Relaxed surfaces of Pd5Se8 (P-1)

Miller indices refer to the conventional cell with roughly a = 6.0 Å, b = 5.9 Å, c = 18.1 Å, alpha = 95.2°, beta = 82.3°, gamma = 90.0°. A slab's termination, or an adsorbate's site, needn't be the most stable one. Unless it was free, the lattice is the bulk crystal's, which may come from another functional.

A (001) slab (10 Pd and 16 Se atoms), relaxed in RPBE:
26
Lattice="5.8759 0 0 0.0092 6.2561 0 0 0 29.2581" pbc="T T F"
Se 1.342 5.606 5.343
Se 3.809 5.605 5.343
Se 2.571 2.478 5.907
Pd 1.099 0.913 7.239
Pd 4.038 0.914 7.239
Pd 1.104 4.042 7.239
Pd 4.042 4.042 7.239
Se 5.513 5.606 8.572
Se 0.866 2.477 9.134
Se 4.275 2.478 9.134
Se 0.671 0.777 13.961
Se 2.273 3.906 13.962
Pd 2.938 0 14.629
Pd 0.005 3.128 14.629
Se 3.612 2.35 15.296
Se 5.214 5.479 15.297
Se 1.61 3.778 20.124
Se 5.019 3.779 20.124
Se 0.372 0.65 20.686
Pd 1.843 2.214 22.019
Pd 4.781 2.214 22.019
Pd 1.848 5.342 22.019
Pd 4.786 5.343 22.019
Se 3.315 3.778 23.351
Se 4.543 0.65 23.915
Se 2.076 0.651 23.915
